Relaxed structures: I41md NbAs(101) on P42/nmc Nb4O5(201)

4 cells of NbAs(101) on 1 of Nb4O5(201), with [010] along [010]; the film is strained by −3.8% and −4.4% in the plane and +3.6% along its normal. The learned potential PET-MAD placed the film on the substrate, for up to three pairs of terminations. DFT then relaxed up to 6 Å on each side of the interface, with the rest of the substrate held and the rest of the film rigid, and the same atoms of each slab alone.

The interface (32 As, 72 Nb and 50 O atoms), relaxed in r2SCAN+rVV10:
154
Lattice="6.6448 0 0 0 11.6755 0 0 0 40.32" pbc="T T F"
O 1.606 9.018 6.705
O 5.045 9.019 6.7
O 1.429 3.357 7.008
O 5.224 3.361 7.001
O 0.006 5.986 7
Nb 3.33 8.091 7.225
Nb 1.879 5.275 7.512
Nb 4.776 5.273 7.508
Nb 0.006 1.928 7.614
Nb 3.329 2.694 7.709
Nb 1.324 10.725 7.827
Nb 5.332 10.726 7.831
Nb 0.003 8.097 7.884
O 1.911 1.095 8.002
O 4.744 1.099 8.001
O 3.326 9.9 8.345
O 1.922 7.257 8.476
O 4.728 7.253 8.477
O 1.437 4.956 9.429
O 5.213 4.957 9.433
O 0.005 2.191 9.501
Nb 3.326 4.082 9.931
O 1.44 11.069 9.88
O 5.212 11.07 9.883
Nb 2.015 1.336 10.209
Nb 4.637 1.334 10.21
Nb 0.002 9.582 10.172
Nb 1.361 6.843 10.436
Nb 5.29 6.841 10.438
Nb 3.325 10.254 10.494
Nb 0.003 4.108 10.731
O 1.889 8.799 10.804
O 4.755 8.797 10.804
O 3.323 6.018 11.007
O 1.887 3.228 11.182
O 4.765 3.227 11.18
O 1.418 0.972 12.167
O 5.227 0.972 12.167
O 0 9.867 12.367
O 1.418 7.087 12.567
O 5.227 7.087 12.567
Nb 3.322 0.129 12.678
Nb 0 5.612 12.923
Nb 1.964 9.058 12.927
Nb 4.681 9.058 12.927
Nb 1.358 2.866 13.172
Nb 5.287 2.866 13.172
Nb 3.322 6.311 13.176
Nb 0 0.119 13.422
O 1.905 4.836 13.533
O 4.74 4.836 13.533
O 3.322 2.056 13.733
O 1.905 10.951 13.933
O 4.74 10.951 13.933
O 1.405 8.723 14.906
O 5.214 8.724 14.909
O 0.002 5.908 15.092
O 1.43 3.122 15.301
O 5.224 3.122 15.3
Nb 3.313 7.865 15.372
Nb 0.002 1.665 15.645
Nb 1.947 5.092 15.648
Nb 4.694 5.084 15.639
Nb 3.327 2.37 15.911
Nb 1.346 10.575 15.937
Nb 5.271 10.574 15.932
Nb 6.632 7.863 16.174
O 1.912 0.87 16.283
O 4.732 0.875 16.262
O 4.755 6.974 16.538
O 1.885 7.006 16.57
O 3.264 9.706 16.632
O 1.398 4.672 17.598
O 5.285 4.695 17.628
O 0.008 2.168 17.784
O 1.393 10.791 18.084
O 5.147 10.828 18.052
Nb 3.34 3.9 18.203
Nb 1.895 1.173 18.366
Nb 4.757 1.198 18.35
O 3.318 5.97 18.531
Nb 1.393 6.68 18.52
Nb 5.228 6.668 18.489
Nb 6.51 9.365 18.544
Nb 3.251 10.141 18.794
O 4.439 8.496 18.925
Nb 0.038 4.033 19.05
O 1.872 2.963 19.416
O 4.844 2.998 19.443
O 1.646 8.556 19.403
As 0.145 0.417 20.514
As 3.455 0.408 20.558
As 1.776 5.581 20.757
As 5.227 5.789 20.845
Nb 3.925 8.167 20.957
Nb 0.342 7.778 21.126
Nb 1.776 2.249 21.385
Nb 5.167 2.232 21.367
Nb 5.209 10.55 21.937
Nb 1.841 10.613 21.982
Nb 3.518 4.702 22.341
Nb 0.177 4.655 22.379
As 2.015 8.239 23.052
As 5.276 8.238 23.138
As 3.507 2.371 23.315
As 0.174 2.331 23.355
As 0.211 10.865 23.991
As 3.537 10.872 23.959
As 1.875 5.088 24.234
As 5.185 5.103 24.249
Nb 1.87 0.994 24.738
Nb 0.243 6.96 24.705
Nb 3.546 6.957 24.733
Nb 5.176 0.997 24.757
Nb 1.881 9.544 25.468
Nb 5.195 9.553 25.484
Nb 0.212 3.701 25.582
Nb 3.535 3.698 25.58
As 0.215 1.409 26.711
As 3.537 1.409 26.711
As 1.876 7.246 26.711
As 5.198 7.246 26.711
As 1.878 4.099 27.501
As 5.2 4.099 27.501
As 0.216 9.937 27.501
As 3.539 9.937 27.501
Nb 1.876 0.096 28.172
Nb 5.199 0.096 28.172
Nb 0.215 5.934 28.172
Nb 3.537 5.934 28.172
Nb 0.216 2.738 28.96
Nb 3.539 2.738 28.96
Nb 1.877 8.576 28.96
Nb 5.2 8.576 28.96
As 0.212 0.433 30.133
As 3.535 0.433 30.133
As 1.874 6.27 30.133
As 5.196 6.27 30.133
As 1.879 3.104 30.968
As 5.201 3.104 30.968
As 0.218 8.942 30.968
As 3.54 8.942 30.968
Nb 0.214 4.972 31.634
Nb 3.536 4.972 31.634
Nb 1.875 10.81 31.634
Nb 5.197 10.81 31.634
Nb 0.221 1.665 32.333
Nb 3.543 1.665 32.333
Nb 1.882 7.503 32.333
Nb 5.204 7.503 32.333
As 1.858 5.376 33.674
As 5.18 5.376 33.674
As 0.197 11.214 33.674
As 3.519 11.214 33.674

The strained slab of I41md NbAs(101) alone (32 As and 32 Nb atoms), relaxed in r2SCAN+rVV10:
64
Lattice="6.6448 0 0 0 11.6755 0 0 0 26.88" pbc="T T F"
As 0.156 0.085 6.952
As 3.478 0.085 6.952
As 1.817 5.923 6.953
As 5.139 5.923 6.953
Nb 1.817 1.933 7.628
Nb 5.139 1.933 7.628
Nb 0.156 7.771 7.627
Nb 3.478 7.771 7.627
Nb 0.155 4.58 8.386
Nb 3.478 4.58 8.386
Nb 1.817 10.418 8.387
Nb 5.139 10.418 8.387
As 0.155 2.275 9.534
As 3.478 2.275 9.534
As 1.817 8.113 9.534
As 5.139 8.113 9.534
As 1.817 4.94 10.352
As 5.139 4.94 10.352
As 0.156 10.778 10.352
As 3.478 10.778 10.352
Nb 1.817 0.935 11.006
Nb 5.139 0.935 11.006
Nb 0.155 6.773 11.006
Nb 3.478 6.773 11.006
Nb 0.156 3.598 11.804
Nb 3.478 3.598 11.804
Nb 1.817 9.435 11.804
Nb 5.139 9.435 11.804
As 0.155 1.301 12.981
As 3.477 1.301 12.981
As 1.816 7.139 12.981
As 5.138 7.139 12.981
As 1.818 3.992 13.771
As 5.14 3.992 13.771
As 0.157 9.829 13.771
As 3.479 9.829 13.771
Nb 0.155 5.826 14.442
Nb 3.478 5.826 14.442
Nb 1.816 11.664 14.442
Nb 5.139 11.664 14.442
Nb 0.156 2.631 15.23
Nb 3.479 2.631 15.23
Nb 1.818 8.469 15.23
Nb 5.14 8.469 15.23
As 0.152 0.325 16.403
As 3.475 0.325 16.403
As 1.814 6.163 16.403
As 5.136 6.163 16.403
As 1.819 2.996 17.238
As 5.141 2.996 17.238
As 0.158 8.834 17.238
As 3.48 8.834 17.238
Nb 0.154 4.864 17.904
Nb 3.476 4.864 17.904
Nb 1.815 10.702 17.904
Nb 5.137 10.702 17.904
Nb 0.161 1.558 18.603
Nb 3.483 1.558 18.603
Nb 1.822 7.395 18.603
Nb 5.144 7.395 18.603
As 1.798 5.269 19.944
As 5.12 5.269 19.944
As 0.137 11.106 19.944
As 3.459 11.106 19.944

The interface (32 As, 72 Nb and 50 O atoms), relaxed in r2SCAN+rVV10:
154
Lattice="6.6448 0 0 0 11.6755 0 0 0 40.32" pbc="T T F"
O 1.606 9.018 6.924
O 5.045 9.019 6.919
O 1.429 3.357 7.227
O 5.224 3.361 7.22
O 0.006 5.986 7.219
Nb 3.33 8.091 7.444
Nb 1.879 5.275 7.73
Nb 4.776 5.273 7.726
Nb 0.006 1.928 7.832
Nb 3.329 2.694 7.927
Nb 1.324 10.725 8.046
Nb 0.003 8.097 8.103
Nb 5.332 10.726 8.05
O 1.911 1.095 8.221
O 4.744 1.099 8.22
O 3.326 9.9 8.563
O 1.922 7.257 8.695
O 4.728 7.253 8.695
O 1.437 4.956 9.648
O 0.005 2.191 9.72
O 5.213 4.957 9.652
O 1.44 11.069 10.099
O 5.212 11.07 10.102
Nb 3.326 4.082 10.15
Nb 2.015 1.336 10.428
Nb 4.637 1.334 10.428
Nb 0.002 9.582 10.391
Nb 1.361 6.843 10.655
Nb 5.29 6.841 10.657
Nb 3.325 10.254 10.713
Nb 0.003 4.108 10.95
O 1.889 8.799 11.022
O 4.755 8.797 11.023
O 3.323 6.018 11.226
O 1.887 3.228 11.4
O 4.765 3.227 11.399
O 1.418 0.972 12.385
O 5.227 0.972 12.385
O 0 9.867 12.586
O 1.418 7.087 12.786
O 5.227 7.087 12.786
Nb 3.322 0.129 12.897
Nb 0 5.612 13.142
Nb 1.964 9.058 13.146
Nb 4.681 9.058 13.146
Nb 1.358 2.866 13.391
Nb 5.287 2.866 13.391
Nb 3.322 6.311 13.395
Nb 0 0.119 13.64
O 1.905 4.836 13.751
O 4.74 4.836 13.751
O 3.322 2.056 13.951
O 1.905 10.951 14.152
O 4.74 10.951 14.152
O 1.44 8.745 15.126
O 5.204 8.745 15.126
O -0.001 5.882 15.314
O 1.424 3.117 15.518
O 5.219 3.117 15.519
Nb 3.322 7.854 15.586
Nb 6.644 1.67 15.866
Nb 1.949 5.086 15.857
Nb 4.694 5.086 15.857
Nb 3.321 2.361 16.155
Nb 1.36 10.618 16.167
Nb 5.284 10.618 16.167
Nb 0 7.888 16.33
O 1.912 0.895 16.567
O 4.73 0.895 16.567
O 1.891 6.978 16.766
O 4.753 6.978 16.767
O 3.322 9.8 16.894
O 1.353 4.702 17.825
O 5.287 4.701 17.825
O 6.642 2.13 17.974
O 1.424 10.857 18.338
O 5.219 10.857 18.338
Nb 3.32 3.878 18.419
Nb 0 9.337 18.59
Nb 1.851 1.2 18.7
Nb 4.787 1.199 18.701
Nb 1.415 6.664 18.724
Nb 5.227 6.664 18.726
O 3.32 5.897 18.833
O 1.927 8.535 18.974
O 4.72 8.534 18.974
Nb 3.323 10.019 18.965
Nb 6.642 3.921 19.181
O 1.771 3.045 19.597
O 4.867 3.045 19.598
As 3.315 0.506 20.775
As 6.636 0.59 20.846
As 1.651 6.308 21.218
As 4.969 6.312 21.218
As 1.676 9.662 21.736
As 4.942 9.663 21.732
As 6.634 3.893 21.895
As 3.312 3.844 21.985
Nb 1.663 1.944 22.391
Nb 4.959 1.944 22.391
Nb 6.633 7.833 22.486
Nb 3.31 7.814 22.558
Nb 3.31 11.039 23.233
Nb 6.632 11.04 23.171
Nb 1.657 5.15 23.428
Nb 4.966 5.15 23.428
As 3.311 1.626 24.421
As 6.633 1.621 24.402
As 1.635 7.489 24.488
As 4.984 7.49 24.488
As 1.642 10.655 25.215
As 4.978 10.655 25.215
As 3.311 4.77 25.362
As 6.633 4.775 25.354
Nb 1.645 2.931 25.917
Nb 4.976 2.931 25.916
Nb 3.31 8.835 25.922
Nb 6.632 8.834 25.925
Nb 3.311 0.317 26.723
Nb 6.633 0.317 26.723
Nb 1.649 6.155 26.723
Nb 4.972 6.155 26.723
As 3.309 2.598 27.904
As 6.631 2.598 27.904
As 1.647 8.435 27.904
As 4.97 8.435 27.904
As 3.31 5.83 28.702
As 6.633 5.83 28.702
As 1.649 11.667 28.702
As 4.972 11.667 28.702
Nb 1.65 3.976 29.282
Nb 4.973 3.976 29.282
Nb 3.311 9.813 29.282
Nb 6.634 9.813 29.282
Nb 3.31 1.308 30.2
Nb 6.632 1.308 30.2
Nb 1.649 7.146 30.2
Nb 4.971 7.146 30.2
As 3.31 3.676 31.195
As 6.632 3.676 31.195
As 1.649 9.514 31.195
As 4.971 9.514 31.195
As 1.65 0.954 32.298
As 4.972 0.954 32.298
As 3.311 6.792 32.298
As 6.633 6.792 32.298
Nb 1.65 4.819 32.758
Nb 4.972 4.819 32.758
Nb 3.311 10.657 32.758
Nb 6.633 10.657 32.758
Nb 3.309 2.62 33.433
Nb 6.632 2.62 33.433
Nb 1.648 8.458 33.433
Nb 4.97 8.458 33.433

The strained slab of I41md NbAs(101) alone (32 As and 32 Nb atoms), relaxed in r2SCAN+rVV10:
64
Lattice="6.6448 0 0 0 11.6755 0 0 0 25.6" pbc="T T F"
As 3.297 0.536 6.602
As 6.619 0.537 6.602
As 1.635 6.375 6.602
As 4.958 6.375 6.602
As 3.301 3.918 7.351
As 6.623 3.918 7.352
As 1.64 9.756 7.351
As 4.962 9.756 7.351
Nb 1.639 2.025 8.04
Nb 4.962 2.025 8.04
Nb 3.301 7.863 8.04
Nb 6.623 7.863 8.04
Nb 1.64 5.243 8.882
Nb 4.963 5.243 8.882
Nb 3.301 11.08 8.882
Nb 6.624 11.08 8.882
As 3.301 1.704 10.027
As 6.623 1.704 10.027
As 1.64 7.542 10.027
As 4.962 7.542 10.027
As 3.301 4.855 10.863
As 6.624 4.855 10.863
As 1.64 10.692 10.863
As 4.963 10.692 10.863
Nb 1.64 3.026 11.518
Nb 4.962 3.026 11.518
Nb 3.301 8.864 11.518
Nb 6.623 8.864 11.518
Nb 3.301 0.37 12.31
Nb 6.624 0.37 12.31
Nb 1.64 6.208 12.31
Nb 4.963 6.208 12.31
As 3.3 2.65 13.491
As 6.622 2.65 13.491
As 1.639 8.488 13.491
As 4.961 8.488 13.491
As 1.64 0.045 14.289
As 4.963 0.045 14.289
As 3.301 5.883 14.289
As 6.624 5.883 14.289
Nb 1.641 4.029 14.869
Nb 4.963 4.029 14.869
Nb 3.302 9.866 14.869
Nb 6.625 9.866 14.869
Nb 3.301 1.361 15.787
Nb 6.623 1.361 15.787
Nb 1.64 7.199 15.787
Nb 4.962 7.199 15.787
As 3.301 3.729 16.782
As 6.623 3.729 16.782
As 1.64 9.567 16.782
As 4.962 9.567 16.782
As 1.641 1.007 17.885
As 4.963 1.007 17.885
As 3.302 6.845 17.885
As 6.624 6.845 17.885
Nb 1.641 4.872 18.345
Nb 4.963 4.872 18.345
Nb 3.302 10.709 18.345
Nb 6.624 10.709 18.345
Nb 3.3 2.673 19.02
Nb 6.622 2.673 19.02
Nb 1.639 8.511 19.02
Nb 4.961 8.511 19.02
